Relaxed structures from a DFT study of the aqueous cleavage of the Hf-O bond of Hf(OH)3-OHf(OH)3 (a cluster model of HfO2) by OH⁻; 3 further explicit waters, hydrolysis

They can include metastable forms and fragments. Learned potentials proposed many of the starting structures.

The reactants' complex (13 H, 2 Hf and 11 O atoms, charge -1, singlet), relaxed in B3LYP-D4 in a continuum of water:
26
pbc="F F F"
O 1.06 0.702 -1.795
Hf -0.005 2.014 -0.519
O -1.377 2.481 -1.946
O -0.989 2.919 1.051
O -0.971 0.138 0.103
Hf -0.531 -1.978 0.518
O -2.161 -2.445 -0.651
O 1.215 -1.136 1.376
O 1.571 1.345 1.027
O 0.17 -3.894 0.591
O -1.567 -2.049 2.268
O 0.703 -1.774 -1.417
O 1.225 3.606 -0.859
H 1.943 0.95 -2.101
H -2.154 3.023 -1.753
H -1.461 2.428 1.737
H -2.63 -1.806 -1.204
H 2.025 -1.664 1.396
H 1.481 0.331 1.215
H -1.916 0.303 0.241
H 0.886 -0.778 -1.629
H -1.14 -1.852 3.113
H 0.285 -2.153 -2.205
H 1.509 1.793 1.883
H 0.779 -4.275 -0.056
H 2.051 3.77 -0.384

The products' complex (13 H, 2 Hf and 11 O atoms, charge -1, singlet), relaxed in B3LYP-D4 in a continuum of water:
26
pbc="F F F"
O -1.759 -3.23 -1.307
Hf -0.201 -1.915 -1.455
O 1.55 -0.423 -1.283
O 1.291 -3.305 -1.157
O -1.327 -0.259 -1.327
Hf -0.307 2.277 1.351
O -0.28 0.404 2.234
O 1.385 1.585 0.294
O -0.107 -1.785 0.852
O -1.843 2.9 2.466
O 0.813 3.869 1.973
O -1.299 2.404 -0.432
O -0.019 -1.892 -3.492
H -1.624 -4.187 -1.335
H 2.418 -0.825 -1.125
H 2.065 -3.239 -0.584
H -0.945 0.249 2.919
H 2.083 2.206 0.047
H -0.17 -0.918 1.378
H -1.322 0.673 -1.028
H -2.209 2.732 -0.418
H 1.731 3.929 1.675
H 1.481 0.381 -0.647
H 0.583 -2.316 1.276
H -2.498 3.247 3.076
H 0.508 -2.561 -3.951
